Relaxed crystal structures

Ca2Rh3 (Cmce), relaxed in r2SCAN:
{"group": "Cmce", "cell": {"a": 5.235, "b": 9.981, "c": 7.776}, "sites": [["Ca", "8f", 0, 0.1547, 0.401], ["Rh", "4a", 0, 0, 0], ["Rh", "8e", 0.25, 0.4061, 0.25]]}

Ba2Rh3 (Cmce), relaxed in r2SCAN:
{"group": "Cmce", "cell": {"a": 5.433, "b": 11.072, "c": 8.116}, "sites": [["Ba", "8f", 0, 0.1563, 0.4061], ["Rh", "4a", 0, 0, 0], ["Rh", "8e", 0.25, 0.4223, 0.25]]}

Pr2Pt3 (Cmce), relaxed in r2SCAN:
{"group": "Cmce", "cell": {"a": 5.578, "b": 9.446, "c": 8.457}, "sites": [["Pr", "8f", 0, 0.1574, 0.4073], ["Pt", "4a", 0, 0, 0], ["Pt", "8e", 0.25, 0.401, 0.25]]}

Ca2Ni3 (Cmce), relaxed in r2SCAN:
{"group": "Cmce", "cell": {"a": 4.913, "b": 9.686, "c": 7.449}, "sites": [["Ca", "8f", 0, 0.158, 0.4048], ["Ni", "4a", 0, 0, 0], ["Ni", "8e", 0.25, 0.4144, 0.25]]}
